Relaxed surfaces of InZrTe (P4/nmm)

Miller indices refer to the conventional cell with roughly a = 4.1 Å, c = 8.5 Å. A slab's termination, or an adsorbate's site, needn't be the most stable one. Unless it was free, the lattice is the bulk crystal's, which may come from another functional.

A (001) slab (4 In, 4 Te and 4 Zr atoms), relaxed in r2SCAN+rVV10:
12
Lattice="4.0206 0 0 0 4.0206 0 0 0 30.6217" pbc="T T F"
Te 3.015 3.015 7.407
Zr 1.005 1.005 8.426
In 3.015 1.005 10.846
In 1.005 3.015 10.846
Zr 3.015 3.015 13.262
Te 1.005 1.005 14.228
Te 3.015 3.015 16.394
Zr 1.005 1.005 17.36
In 3.015 1.005 19.775
In 1.005 3.015 19.775
Zr 3.015 3.015 22.196
Te 1.005 1.005 23.215

A (113) slab (10 In, 10 Te and 10 Zr atoms), relaxed in r2SCAN+rVV10:
30
Lattice="5.686 0 0 2.843 12.3319 0 0 0 25.8044" pbc="T T F"
Te 5.686 3.311 7.567
Zr 2.843 3.574 8.387
In 4.244 6.479 8.696
In 7.128 6.479 8.696
Te 2.843 0.977 9.429
Te 5.686 9.637 9.705
Zr 2.843 9.001 9.886
Zr 5.686 1.847 10.165
In 1.428 4.538 10.901
In 4.258 4.538 10.901
Te 2.843 11.495 11.438
Zr 5.686 7.182 11.515
Zr 5.686 12.161 12.118
Te 2.843 7.778 12.375
In 1.422 2.5 12.902
In 4.264 2.5 12.902
Te 5.686 9.555 13.429
Zr 2.843 5.172 13.687
Zr 2.843 10.15 14.29
Te 5.686 5.838 14.367
In 1.428 0.463 14.903
In 4.258 0.463 14.903
Zr 5.686 3.154 15.639
Zr 5.686 8.332 15.918
Te 2.843 7.696 16.099
Te 2.843 4.024 16.375
In 4.285 10.854 17.109
In 7.087 10.854 17.109
Zr 2.843 1.427 17.418
Te 5.686 1.69 18.237
